Relaxed structures from a DFT study of the reaction O-Ru(EtCp)* + N2H4 → O-Ru(NHNH2)* + EtCpH (co-reactant's ligand exchange; following O-H* + Ru(EtCp)(dmpd) → O-Ru(EtCp)* + Hdmpd; the grafted Ru is bonded to one O and one OH of the surface; dmpd = 2,4-dimethylpentadienyl) on α-cristobalite SiO2(101) with 4.9 single silanols per nm²

They can include metastable forms and reference structures, such as a clean host or a free molecule. Learned potentials proposed many of the starting structures, and made any amorphous part.

A slab (H18N2O64RuSi32, net moment 2 μB), relaxed in r2SCAN+rVV10 with the first 40 atoms held:
117
Lattice="12.8567 0 0 -2.0524 12.6918 0 0 0 27.5" pbc="T T F"
H 7.08 2.814 6
H 3.353 5.987 6
H -0.375 9.16 6
H 8.755 12.333 6
H 1.73 0.184 6.474
H 10.859 3.357 6.474
H 7.132 6.53 6.474
H 3.405 9.703 6.474
O 5.86 1.102 7.332
O 2.133 4.275 7.332
O 11.262 7.448 7.332
O 7.535 10.621 7.332
Si 6.589 2.542 7.355
Si 2.862 5.715 7.355
Si -0.866 8.888 7.355
Si 8.264 12.061 7.355
Si 2.254 0.294 7.843
O 9.266 0.518 7.774
Si 11.383 3.467 7.843
O 5.539 3.691 7.774
Si 7.656 6.64 7.843
O 1.812 6.864 7.774
Si 3.929 9.813 7.843
O 10.942 10.037 7.774
O 0 2.816 7.898
O 9.129 5.989 7.898
O 5.402 9.162 7.898
O 1.675 12.335 7.898
Si 5.232 0.017 8.345
O 2.383 1.84 8.29
Si 1.505 3.19 8.345
O 11.512 5.013 8.29
Si 10.634 6.363 8.345
O 7.785 8.186 8.29
Si 6.907 9.536 8.345
O 4.058 11.358 8.29
O 7.806 2.577 8.414
O 4.078 5.75 8.414
O 0.351 8.923 8.414
O 9.48 12.096 8.414
Si 9.108 1.72 8.853
O 10.407 2.678 8.866
Si 5.376 4.893 8.861
O 6.681 5.846 8.864
Si 1.649 8.062 8.852
O 2.952 9.019 8.862
Si 10.782 11.237 8.857
O -0.776 12.196 8.862
O 5.184 0.645 9.841
O 1.508 3.89 9.786
O 10.646 7.006 9.824
O 6.976 10.181 9.815
O 1.454 7.456 10.335
O 8.937 1.147 10.359
O 5.199 4.352 10.381
O 10.603 10.669 10.358
O 0.129 2.203 11.228
Si 0.849 3.654 11.228
O 5.453 8.538 11.19
Si 6.265 9.936 11.228
Si 4.56 0.469 11.326
O 9.176 5.378 11.266
Si 9.972 6.791 11.267
O 1.728 11.759 11.423
O 5.251 11.168 11.493
O -0.216 4.825 11.559
O 8.963 8.011 11.591
O 3.6 1.706 11.719
Si 9.432 1.375 11.887
Si 5.655 4.585 11.922
Si 1.916 7.709 11.868
Si 11.086 10.889 11.895
O 3.395 7.101 12.124
O 10.913 0.816 12.154
O 7.121 3.97 12.201
O 2.044 9.272 12.188
O -0.324 10.253 12.167
O -1.649 12.462 12.244
O 9.481 2.94 12.264
O 2.043 3.772 12.297
O 5.784 6.157 12.289
Si 4.926 7.522 12.349
O 5.83 0.512 12.364
Si 12.473 1.169 12.377
Si 8.676 4.331 12.402
O 11.124 6.813 12.403
O 7.385 9.968 12.393
Si 1.222 10.639 12.515
Si 5.067 12.276 12.643
Si -0.41 5.935 12.727
Si 8.732 9.132 12.74
O 8.405 0.534 12.835
Si 3.293 2.879 12.808
O 0.869 6.917 12.821
O 9.985 10.143 12.831
O 4.612 3.827 12.903
O -0.128 1.866 13.826
O 5.141 8.292 13.783
O 8.941 4.985 13.873
H 4.824 10.478 14.034
O 1.488 11.09 14.01
O 4.707 11.443 14.036
H 0.808 1.929 14.097
O -0.759 5.185 14.134
H 6.042 8.243 14.134
O 2.754 2.341 14.219
H 9.867 4.984 14.157
O 8.379 8.408 14.159
H -0.377 4.311 14.272
H 8.789 7.556 14.335
Ru 2.831 12.296 14.853
H 3.237 1.832 14.957
H 5.621 2.123 15.639
N 3.995 0.969 16.022
N 5.401 1.217 16.046
H 3.716 0.613 16.937
H 5.83 1.124 16.961

A slab (H18N2O64RuSi32), relaxed in r2SCAN+rVV10 with the first 40 atoms held:
117
Lattice="12.8567 0 0 -2.0524 12.6918 0 0 0 27.5" pbc="T T F"
H 7.08 2.814 6
H 3.353 5.987 6
H -0.375 9.16 6
H 8.755 12.333 6
H 1.73 0.184 6.474
H 10.859 3.357 6.474
H 7.132 6.53 6.474
H 3.405 9.703 6.474
O 5.86 1.102 7.332
O 2.133 4.275 7.332
O 11.262 7.448 7.332
O 7.535 10.621 7.332
Si 6.589 2.542 7.355
Si 2.862 5.715 7.355
Si -0.866 8.888 7.355
Si 8.264 12.061 7.355
Si 2.254 0.295 7.843
O 9.267 0.518 7.773
Si 11.383 3.467 7.843
O 5.539 3.691 7.773
Si 7.656 6.64 7.843
O 1.812 6.864 7.773
Si 3.929 9.813 7.843
O 10.941 10.037 7.773
O 0 2.816 7.898
O 9.129 5.989 7.898
O 5.402 9.162 7.898
O 1.675 12.335 7.898
Si 5.232 0.017 8.345
O 2.383 1.84 8.29
Si 1.505 3.19 8.345
O 11.512 5.013 8.29
Si 10.634 6.363 8.345
O 7.785 8.186 8.29
Si 6.907 9.536 8.345
O 4.058 11.358 8.29
O 7.806 2.577 8.414
O 4.078 5.75 8.414
O 0.351 8.923 8.414
O 9.481 12.096 8.414
Si 9.105 1.718 8.847
Si 10.774 11.238 8.845
O 10.409 2.671 8.865
Si 5.38 4.896 8.851
O 6.682 5.849 8.863
Si 1.649 8.064 8.853
O 2.95 9.022 8.864
O -0.773 12.188 8.867
O 1.539 3.833 9.819
O 10.653 7.009 9.824
O 7 10.178 9.81
O 5.218 0.59 9.873
O 8.894 1.133 10.335
O 1.457 7.483 10.347
O 10.524 10.666 10.33
O 5.213 4.335 10.356
O 5.494 8.554 11.221
Si 6.334 9.936 11.248
O 0.2 2.141 11.303
Si 0.931 3.584 11.286
O 9.309 5.321 11.294
Si 10.044 6.762 11.296
Si 4.672 0.402 11.386
O 5.34 11.177 11.52
O 1.819 11.697 11.497
O -0.125 4.75 11.635
O 9.006 7.939 11.668
Si 9.468 1.32 11.835
O 3.691 1.625 11.785
Si 11.095 10.814 11.832
Si 5.758 4.576 11.865
Si 1.993 7.65 11.867
O -0.298 10.138 11.888
O 10.942 0.668 11.953
O 3.477 7.038 12.021
O 7.211 3.906 12.069
O 9.598 2.878 12.225
O 5.892 6.141 12.236
Si 12.464 1.049 12.331
Si 5 7.483 12.337
O 2.097 9.208 12.29
O -1.596 12.369 12.262
O 2.127 3.659 12.363
Si 8.757 4.251 12.381
O 11.245 6.799 12.379
O 7.479 9.93 12.382
Si 1.177 10.528 12.411
O 5.895 0.417 12.466
Si 5.174 12.207 12.747
O 8.475 0.543 12.848
Si 3.45 2.853 12.821
Si -0.327 5.901 12.762
O 0.982 6.846 12.84
Si 8.801 9.088 12.801
O 10.087 10.066 12.843
O 4.718 3.846 12.86
O -0.252 1.737 13.806
O 5.231 8.102 13.821
O 8.885 4.834 13.887
H 5.054 9.042 13.966
O 1.034 10.982 13.965
O 5.046 11.292 14.071
H 9.768 5.06 14.204
O -0.688 5.212 14.192
O 8.627 8.475 14.285
O 3.257 2.357 14.351
H -0.269 4.368 14.385
H 2.935 1.456 14.515
H 7.793 8.03 14.465
H 5.551 1.069 14.614
H 12.427 1.183 14.569
H 4.635 11.617 14.906
Ru 1.789 11.927 15.351
N 5.1 0.803 15.487
H 4.875 1.611 16.061
N 3.567 12.332 16.078
H 3.536 12.408 17.098

A slab (H18N2O64RuSi32, net moment 2 μB), relaxed in r2SCAN+rVV10 with the first 40 atoms held:
117
Lattice="12.8567 0 0 -2.0524 12.6918 0 0 0 27.5" pbc="T T F"
H 7.08 2.814 6
H 3.353 5.987 6
H -0.375 9.16 6
H 8.755 12.333 6
H 1.73 0.184 6.474
H 10.859 3.357 6.474
H 7.132 6.53 6.474
H 3.405 9.703 6.474
O 5.86 1.102 7.332
O 2.133 4.275 7.332
O 11.262 7.448 7.332
O 7.535 10.621 7.332
Si 6.589 2.542 7.355
Si 2.862 5.715 7.355
Si -0.866 8.888 7.355
Si 8.264 12.061 7.355
Si 2.254 0.295 7.843
O 9.267 0.518 7.773
Si 11.383 3.467 7.843
O 5.539 3.691 7.773
Si 7.656 6.64 7.843
O 1.812 6.864 7.773
Si 3.929 9.813 7.843
O 10.941 10.037 7.773
O 0 2.816 7.898
O 9.129 5.989 7.898
O 5.402 9.162 7.898
O 1.675 12.335 7.898
Si 5.232 0.017 8.345
O 2.383 1.84 8.29
Si 1.505 3.19 8.345
O 11.512 5.013 8.29
Si 10.634 6.363 8.345
O 7.785 8.186 8.29
Si 6.907 9.536 8.345
O 4.058 11.358 8.29
O 7.806 2.577 8.414
O 4.078 5.75 8.414
O 0.351 8.923 8.414
O 9.481 12.096 8.414
Si 9.11 1.721 8.846
O 10.408 2.679 8.864
Si 5.376 4.893 8.855
O 6.681 5.845 8.865
Si 1.647 8.064 8.855
O 2.953 9.018 8.863
Si 10.777 11.238 8.85
O -0.773 12.191 8.863
O 1.53 3.869 9.799
O 10.64 7.002 9.827
O 6.963 10.157 9.826
O 5.247 0.612 9.859
O 8.943 1.137 10.342
O 1.435 7.492 10.349
O 10.553 10.675 10.343
O 5.182 4.328 10.361
O 0.154 2.148 11.206
Si 0.874 3.598 11.238
Si 4.621 0.362 11.328
O 9.189 5.387 11.295
Si 9.998 6.791 11.29
O 5.48 8.522 11.27
Si 6.306 9.913 11.27
O 1.789 11.646 11.348
O -0.185 4.757 11.595
O 9.003 8.01 11.642
O 5.301 11.151 11.554
O 3.629 1.584 11.707
Si 9.459 1.386 11.856
Si 5.682 4.527 11.89
Si 1.938 7.661 11.88
Si 11.095 10.863 11.858
O 3.419 7.036 12.041
O -0.313 10.181 11.997
O 10.926 0.769 12.108
O 7.146 3.886 12.108
O 9.559 2.952 12.209
O -1.601 12.43 12.236
Si 12.482 1.117 12.348
O 2.071 3.663 12.321
O 5.795 6.085 12.296
O 2.057 9.209 12.318
Si 8.683 4.3 12.384
O 11.182 6.781 12.391
Si 4.941 7.455 12.372
O 7.445 9.943 12.407
Si 1.194 10.579 12.436
O 5.804 0.357 12.465
Si -0.382 5.883 12.749
Si 5.148 12.239 12.726
O 8.396 0.627 12.819
Si 3.345 2.782 12.761
O 0.917 6.842 12.832
Si 8.794 9.131 12.802
O 4.656 3.73 12.867
O 10.049 10.142 12.851
O -0.156 1.824 13.803
O 8.807 4.877 13.893
O 5.175 8.056 13.864
O 1.261 11.186 13.917
H 4.985 8.988 14.025
H 0.758 1.833 14.127
O 5.066 11.391 14.115
O 2.902 2.185 14.212
H -0.462 4.227 14.249
H 9.687 5.122 14.207
O -0.719 5.152 14.163
O 8.647 8.48 14.274
H 3.326 1.325 14.449
H 7.839 7.989 14.448
H 6.076 1.773 14.852
Ru 2.537 12.244 14.918
H 5.115 11.87 14.963
N 5.464 1.305 15.517
H 4.945 1.973 16.08
N 6.05 0.213 16.152
H 5.793 0.222 17.137
